Relaxed point defects in Sr2ZrGeO6 (I4/m)

Each is one defect in a periodic cell, named by the atoms that it adds and removes. Nearby atoms may have rearranged, and its site needn't be the most stable one. Unless it was free, the lattice is the bulk crystal's, which may come from another functional.

One interstitial H atom (Ge4HO24Sr8Zr4, net moment 1 μB), relaxed in r2SCAN with the lattice free:
41
Lattice="-5.6036 5.5929 0.0089 -5.5722 0.0186 -7.9091 -11.1747 -11.1788 -15.7708" pbc="T T T"
H -15.167 -9.589 -20.888
O -18.01 -7.03 -19.735
O -18.232 -4.366 -19.632
O -16.636 -5.636 -17.857
Sr -13.963 -5.579 -17.764
O -14.031 -8.246 -17.69
O -12.54 -9.617 -15.919
Ge -13.978 -8.384 -15.807
O -12.71 -6.958 -15.753
Zr -16.764 -5.56 -15.762
O -15.193 -4.191 -15.744
O -15.369 -1.513 -15.658
O -13.685 -2.71 -13.954
Sr -11.279 -8.306 -13.882
Sr -13.903 -5.685 -13.863
O -11.28 -5.502 -13.745
O -9.765 -6.855 -12
O -9.962 -4.146 -11.873
Zr -13.986 -2.8 -11.871
Zr -8.381 -2.799 -11.86
O -12.42 -1.465 -11.854
Ge -11.19 -5.594 -11.846
Ge -11.213 -0.026 -11.83
O -12.653 1.211 -11.709
Sr -11.196 -2.817 -9.877
O -11.15 -0.201 -9.943
O -8.509 -2.706 -9.799
O -6.948 -4.036 -8.064
O -7.102 -1.327 -8.008
O -9.628 1.387 -7.953
Ge -8.366 -2.774 -7.901
Zr -11.179 0.01 -7.913
O -9.792 4.073 -7.789
O -8.3 2.705 -6.03
Sr -5.573 -2.785 -5.931
Sr -8.38 -0.026 -5.937
O -5.703 0.115 -5.824
O -4.167 -1.238 -4.104
O -4.428 1.399 -3.631
Sr -2.814 -0.004 -1.996
Sr -5.61 2.86 -1.946
